Relaxed surfaces of Mg4MnTaN6 (Cm)

Miller indices refer to the conventional cell with roughly a = 5.8 Å, b = 10.1 Å, c = 5.2 Å, beta = 90.2°. A slab's termination, or an adsorbate's site, needn't be the most stable one. Unless it was free, the lattice is the bulk crystal's, which may come from another functional.

A (010) slab (8 Mg, 2 Mn, 12 N and 2 Ta atoms, net moment 4 μB), relaxed in r2SCAN:
24
Lattice="5.1313 0 0 0.0366 5.849 0 0 0 23.2353" pbc="T T F"
N 4.665 4.833 7.523
Mg 5.136 0.898 7.642
Mg 2.659 4.99 7.635
N 2.036 1.097 7.707
Mn 2.527 1.923 9.119
N 4.358 2.043 9.117
N 2.003 3.725 9.121
Ta 5.147 3.858 9.079
N 2.059 1.115 10.595
N 4.671 4.828 10.658
Mg 5.072 0.982 10.79
Mg 2.58 4.92 10.815
Mg 2.562 1.996 12.421
Mg 5.09 3.906 12.446
N 4.653 1.904 12.577
N 2.078 4.04 12.64
N 1.985 0.8 14.115
Mn 2.545 4.847 14.116
N 4.377 4.967 14.118
Ta 5.129 0.933 14.156
N 2.054 4.021 15.528
Mg 2.64 2.066 15.6
Mg 5.154 3.822 15.593
N 4.647 1.908 15.712

A (010) slab with Cl added as an adsorbate (1 Cl, 16 Mg, 4 Mn, 24 N and 4 Ta atoms, net moment 7 μB), relaxed in r2SCAN with the first 24 atoms held:
49
Lattice="-5.0946 5.849 0 -5.1679 -5.849 0 0 0 23.2353" pbc="T T F"
N -5.634 -1.016 6.273
N -5.597 4.833 6.273
Mg -5.163 -4.952 6.392
Mg -7.641 -0.859 6.385
Mg -2.509 -0.859 6.385
Mg -5.126 0.898 6.392
N -8.227 1.097 6.457
N -3.095 1.097 6.457
Ta -5.152 -1.991 7.829
Ta -5.115 3.858 7.829
N -5.941 -3.806 7.867
N -8.296 -2.124 7.871
N -3.165 -2.124 7.871
Mn -7.736 1.923 7.869
Mn -2.605 1.923 7.869
N -5.904 2.043 7.867
N -8.203 1.115 9.345
N -3.072 1.115 9.345
N -5.628 -1.021 9.408
N -5.592 4.828 9.408
Mg -5.227 -4.867 9.54
Mg -5.191 0.982 9.54
Mg -7.719 -0.929 9.565
Mg -2.588 -0.929 9.565
Mg -5.141 -1.981 11.175
Mg -7.693 1.986 11.183
Mg -2.629 1.964 11.223
N -5.71 -3.966 11.332
N -8.264 -1.789 11.347
N -5.589 1.905 11.292
Mg -5.308 3.917 11.263
N -3.027 -1.803 11.408
N -5.967 -0.882 12.746
Mn -7.777 -1.009 12.763
N -8.371 0.763 12.829
Ta -5.263 -4.929 12.94
Mn -2.632 -1.001 12.948
Ta -5.149 0.925 12.877
N -3.136 0.816 12.976
N -5.877 4.902 13.064
N -8.118 -1.854 14.096
Mg -5.315 -1.974 14.343
N -3.272 -1.806 14.275
N -5.798 1.878 14.332
Mg -7.776 2.076 14.33
N -5.664 -3.915 14.482
Mg -5.005 3.686 14.618
Mg -2.531 1.934 14.704
Cl -3.741 2.688 16.635

A (010) slab with Cl added as an adsorbate (1 Cl, 16 Mg, 4 Mn, 24 N and 4 Ta atoms, net moment 7 μB), relaxed in r2SCAN with the first 24 atoms held:
49
Lattice="-5.0946 5.849 0 -5.1679 -5.849 0 0 0 23.2353" pbc="T T F"
N -5.634 -1.016 6.273
N -5.597 4.833 6.273
Mg -5.163 -4.952 6.392
Mg -7.641 -0.859 6.385
Mg -2.509 -0.859 6.385
Mg -5.126 0.898 6.392
N -8.227 1.097 6.457
N -3.095 1.097 6.457
Ta -5.152 -1.991 7.829
Ta -5.115 3.858 7.829
N -5.941 -3.806 7.867
N -8.296 -2.124 7.871
N -3.165 -2.124 7.871
Mn -7.736 1.923 7.869
Mn -2.605 1.923 7.869
N -5.904 2.043 7.867
N -8.203 1.115 9.345
N -3.072 1.115 9.345
N -5.628 -1.021 9.408
N -5.592 4.828 9.408
Mg -5.227 -4.867 9.54
Mg -5.191 0.982 9.54
Mg -7.719 -0.929 9.565
Mg -2.588 -0.929 9.565
Mg -5.177 -1.95 11.198
Mg -7.725 1.981 11.199
Mg -2.584 1.971 11.187
Mg -5.26 3.912 11.243
N -5.661 -3.948 11.32
N -5.627 1.909 11.304
N -8.231 -1.778 11.386
N -3.067 -1.822 11.369
Mn -7.787 -1.01 12.837
N -5.967 -0.867 12.843
N -3.17 0.773 12.848
Ta -5.235 -4.887 12.946
Mn -2.63 -1.027 12.873
N -0.803 -0.877 12.928
N -8.315 0.795 12.935
Ta -5.145 0.948 12.884
N -3.174 -1.872 14.236
N -8.182 -1.846 14.161
N -5.824 -3.865 14.406
Mg -5.212 -1.999 14.365
Mg -7.578 2.049 14.429
N -5.545 1.965 14.421
Mg -2.661 1.959 14.462
Mg -5.203 3.963 14.649
Cl -5.067 5.095 16.603

A (010) slab (16 Mg, 4 Mn, 24 N and 4 Ta atoms, net moment 8 μB), relaxed in r2SCAN with the first 24 atoms held:
48
Lattice="-5.0946 5.849 0 -5.1679 -5.849 0 0 0 23.2353" pbc="T T F"
N -5.634 -1.016 6.273
N -5.597 4.833 6.273
Mg -5.163 -4.952 6.392
Mg -7.641 -0.859 6.385
Mg -2.509 -0.859 6.385
Mg -5.126 0.898 6.392
N -8.227 1.097 6.457
N -3.095 1.097 6.457
Ta -5.152 -1.991 7.829
Ta -5.115 3.858 7.829
N -5.941 -3.806 7.867
N -8.296 -2.124 7.871
N -3.165 -2.124 7.871
Mn -7.736 1.923 7.869
Mn -2.605 1.923 7.869
N -5.904 2.043 7.867
N -8.203 1.115 9.345
N -3.072 1.115 9.345
N -5.628 -1.021 9.408
N -5.592 4.828 9.408
Mg -5.227 -4.867 9.54
Mg -5.191 0.982 9.54
Mg -7.719 -0.929 9.565
Mg -2.588 -0.929 9.565
Mg -5.208 -1.942 11.196
Mg -7.7 1.997 11.17
Mg -2.568 1.996 11.171
Mg -5.172 3.907 11.196
N -5.645 -3.944 11.327
N -5.61 1.905 11.327
N -8.221 -1.809 11.39
N -3.089 -1.808 11.39
Ta -5.168 -4.915 12.905
Mn -7.753 -1.001 12.866
Mn -2.621 -1 12.866
N -5.922 -0.881 12.868
N -0.79 -0.881 12.869
N -8.276 0.801 12.863
N -3.146 0.801 12.864
Ta -5.133 0.935 12.905
Mg -5.144 -2.025 14.343
N -8.243 -1.827 14.278
N -3.113 -1.826 14.276
Mg -7.622 2.067 14.35
Mg -2.489 2.067 14.348
Mg -5.106 3.823 14.343
N -5.65 -3.939 14.461
N -5.615 1.91 14.461

A (010) slab (12 Mg, 3 Mn, 18 N and 3 Ta atoms, net moment 6 μB), relaxed in r2SCAN:
36
Lattice="5.1313 0 0 0.0366 5.849 0 0 0 28.2174" pbc="T T F"
N 4.669 4.835 7.526
Mg 0.008 0.9 7.633
Mg 2.662 4.992 7.64
N 2.038 1.098 7.707
Mn 2.53 1.923 9.12
N 4.361 2.043 9.108
N 2.007 3.725 9.124
Ta 5.151 3.858 9.081
N 2.065 1.115 10.596
N 4.675 4.824 10.663
Mg 5.075 0.978 10.771
Mg 2.585 4.919 10.819
Mg 2.566 1.994 12.435
N 4.652 1.907 12.547
Mg 5.095 3.902 12.458
N 2.078 4.036 12.654
N 1.98 0.787 14.109
Ta 5.127 0.929 14.109
Mn 2.56 4.853 14.109
N 4.378 4.966 14.109
N 2.078 4.036 15.563
N 4.652 1.907 15.67
Mg 2.566 1.994 15.783
Mg 5.095 3.902 15.759
Mg 5.075 0.978 17.446
Mg 2.585 4.919 17.398
N 2.065 1.115 17.621
N 4.675 4.824 17.555
Mn 2.53 1.923 19.098
N 4.361 2.043 19.109
N 2.007 3.725 19.093
Ta 5.151 3.858 19.137
N 2.038 1.098 20.51
Mg 0.008 0.9 20.585
Mg 2.662 4.992 20.578
N 4.669 4.835 20.692

A (001) slab (8 Mg, 2 Mn, 12 N and 2 Ta atoms, net moment 2 μB), relaxed in r2SCAN with the first 12 atoms held:
24
Lattice="5.7771 0 0 -2.816 5.0443 0 0 0 23.1771" pbc="T T F"
N 1.929 3.287 9.82
N 1.866 0.091 10.116
N -0.83 1.674 10.116
Mg 3.88 3.375 10.545
Mg 1.055 5.032 10.545
Ta 1.011 1.722 10.596
N 1.075 1.831 12.581
N 3.647 3.335 12.659
N 1.135 4.81 12.659
Mn 1.976 3.366 13.134
Mg 4.794 1.638 13.159
Mg -0.907 4.984 13.159
N 1.144 1.949 7.605
N 3.594 3.351 7.657
N 1.175 4.771 7.657
Mg 4.833 1.662 8.006
Mn 1.964 3.346 7.985
Mg -0.905 5.03 8.006
N 1.862 0.067 15.278
N -0.849 1.659 15.278
N 1.909 3.252 15.257
Mg 3.887 3.354 15.411
Mg 1.034 5.028 15.411
Ta 0.978 1.666 15.782

A (100) slab (16 Mg, 4 Mn, 24 N and 4 Ta atoms, net moment 8 μB), relaxed in r2SCAN with the first 24 atoms held:
48
Lattice="5.1313 0 0 0 9.9642 0 0 0 24.9275" pbc="T T F"
Mg 2.555 1.677 10.424
N 4.347 4.982 10.375
Mg 2.555 8.288 10.424
N 4.642 1.563 10.513
Mn 2.529 4.982 10.488
N 4.642 8.401 10.513
N 2.049 3.526 11.304
N 2.049 6.438 11.304
Mg 5.065 3.345 11.442
Mg 5.065 6.619 11.442
Ta 5.116 0 11.489
N 1.969 0 11.628
N 4.328 0 13.299
Mg 2.537 3.305 13.348
Mg 2.537 6.659 13.348
Mn 2.511 0 13.412
N 4.623 3.419 13.437
N 4.623 6.545 13.437
N 2.031 1.456 14.228
N 2.031 8.508 14.228
Mg 5.047 1.637 14.367
Ta 5.098 4.982 14.414
Mg 5.047 8.327 14.367
N 1.951 4.982 14.553
N 4.269 0 7.544
N 4.609 3.425 7.587
N 4.609 6.539 7.587
Mg 2.626 3.273 7.711
Mg 2.626 6.691 7.711
Mn 2.678 0 7.809
N 2.019 1.483 8.426
N 2.019 8.481 8.426
Mg 5.1 1.68 8.459
Ta 5.11 4.982 8.514
Mg 5.1 8.285 8.459
N 1.987 4.982 8.697
Mg 2.485 1.623 16.301
Mn 2.486 4.982 16.335
N 4.331 4.982 16.27
Mg 2.485 8.342 16.301
N 4.58 1.546 16.41
N 4.58 8.418 16.41
Mg 5.103 3.327 17.113
N 1.988 3.536 17.055
N 1.988 6.428 17.055
Mg 5.103 6.637 17.113
N 1.813 0 17.366
Ta 5.102 0 17.389

A (110) slab (24 Mg, 6 Mn, 36 N and 6 Ta atoms, net moment 12 μB), relaxed in r2SCAN with the first 32 atoms held:
72
Lattice="7.7147 0 0 -0.9131 7.685 0 0 0 30.0326" pbc="T T F"
N 3.393 1.088 12.494
N 6.794 4.931 12.494
Mg 4.859 2.615 12.705
Mg 0.272 3.2 12.671
Mg 0.545 6.457 12.705
Mg 3.673 7.042 12.671
N 6.643 1.602 12.806
N 2.329 5.445 12.806
Ta 6.968 0.681 14.439
Mg 2.437 1.283 14.369
N 4.348 3.658 14.388
Ta 2.654 4.524 14.439
Mg 5.838 5.126 14.369
N 0.034 7.5 14.388
N 1.286 3.084 14.559
N 4.687 6.927 14.559
N 6.804 1.878 16
N 2.49 5.721 16
N 3.633 0.901 16.064
Mg 4.865 2.634 16.092
Mn 0.251 3.277 16.097
N 7.034 4.743 16.064
Mg 0.552 6.477 16.092
Mn 3.652 7.12 16.097
N 1.2 3.078 17.538
N 4.601 6.921 17.538
Mg 6.98 0.762 17.749
Mg 2.393 1.347 17.715
Mg 2.666 4.605 17.749
Mg 5.794 5.19 17.715
N 4.45 3.592 17.85
N 0.136 7.435 17.85
N 4.287 6.846 7.547
Mg 3.218 0.343 7.552
Mg 3.139 5.076 7.646
Mg 6.895 0.424 7.733
N 4.481 3.6 7.683
Mg 5.7 5.249 7.732
N 0.278 7.418 7.661
N 6.588 1.763 9.23
Ta 4.835 2.612 9.278
N 2.185 5.525 9.339
Ta 0.504 6.434 9.305
N 6.869 5.012 9.388
N 3.536 1.113 9.489
Mg 0.218 3.253 9.546
Mg 3.732 7.013 9.558
N 4.663 3.711 10.9
N 0.377 7.582 10.919
Mg 7.08 0.699 11.028
Mn 2.468 1.292 11.035
N 1.499 2.76 11.027
Mg 2.729 4.464 11.054
Mn 5.822 5.156 11.077
N 4.938 6.669 11.091
Mg 0.216 3.29 19.406
Mg 3.627 7.119 19.393
N 6.489 1.8 19.47
Ta 4.797 2.693 19.505
N 6.808 5.054 19.525
N 2.152 5.66 19.459
Ta 0.436 6.508 19.503
N 3.471 1.233 19.554
Mn 2.287 1.452 20.939
N 1.215 0.044 21.039
N 1.468 2.914 20.993
Mg 2.685 4.531 21.037
Mn 5.731 5.251 21.04
N 4.932 6.732 20.956
Mg 7.031 0.698 21.079
N 4.587 3.875 21.05
N 6.664 5.179 22.257
